Relaxed point defects in Tb2Ir2Ga (C2/c)

Each is one defect in a periodic cell, named by the atoms that it adds and removes. Nearby atoms may have rearranged, and its site needn't be the most stable one. Unless it was free, the lattice is the bulk crystal's, which may come from another functional.

One Tb vacancy (Ga12Ir24Tb23), relaxed in r2SCAN:
59
Lattice="-10.0055 0 -0.1091 6.9571 8.1416 -7.3871 6.9571 -8.1416 -7.3871" pbc="T T T"
Ga 8.428 0.685 -12.968
Tb 1.922 0.832 -12.389
Tb 6.699 -1.803 -12.269
Ir 1.616 -1.88 -11.304
Ir 1.609 3.504 -11.267
Ir 6.605 0.831 -11.182
Ir 4.268 -3.486 -11.115
Ir 9.304 -0.808 -11.05
Ir 4.33 1.933 -11.028
Tb 4.125 4.616 -10.059
Tb 9.053 -3.53 -9.996
Tb 4.066 -0.808 -10.024
Tb 9.1 1.874 -10.046
Ga 2.42 -3.414 -9.353
Ga 7.436 -0.667 -9.287
Ga 2.45 2.02 -9.327
Ga 7.453 4.715 -9.278
Tb 0.784 -0.811 -8.577
Tb 0.786 4.592 -8.589
Tb 5.771 -3.473 -8.531
Tb 5.808 1.906 -8.513
Tb 0.569 -6.296 -8.437
Ir 0.627 -3.507 -7.573
Ir 0.642 7.264 -7.558
Ir 5.595 -6.073 -7.495
Ir -1.835 -4.575 -7.483
Ir 5.63 -0.767 -7.476
Ir 0.634 1.91 -7.542
Ir 5.61 4.629 -7.5
Ir -1.652 6.161 -7.474
Ir 3.258 -7.366 -7.352
Ir 3.264 -1.918 -7.379
Ir -1.698 0.78 -7.416
Ir 3.298 3.512 -7.346
Tb 3.123 -4.639 -6.384
Tb -1.859 -1.911 -6.416
Tb -1.869 3.536 -6.419
Tb 3.108 6.246 -6.356
Tb 3.121 0.804 -6.324
Ga -3.505 6.105 -5.687
Ga -3.472 -4.746 -5.615
Ga 1.437 -2.037 -5.601
Ga -3.532 0.699 -5.621
Ga 1.461 3.405 -5.589
Tb -0.228 -4.65 -4.946
Tb -5.165 -1.893 -4.913
Tb -5.195 3.524 -4.885
Tb -0.205 0.836 -4.829
Ir -5.388 0.778 -3.851
Ir -0.38 3.545 -3.854
Ir -0.375 -1.919 -3.799
Ir 2.325 -3.534 -3.676
Ir -2.667 -0.784 -3.671
Ir 2.302 1.919 -3.633
Tb 2.138 -0.844 -2.674
Tb -2.906 1.908 -2.604
Ga -4.504 -0.671 -1.922
Ga 0.442 2.021 -1.883
Tb -1.077 -0.72 -1.046
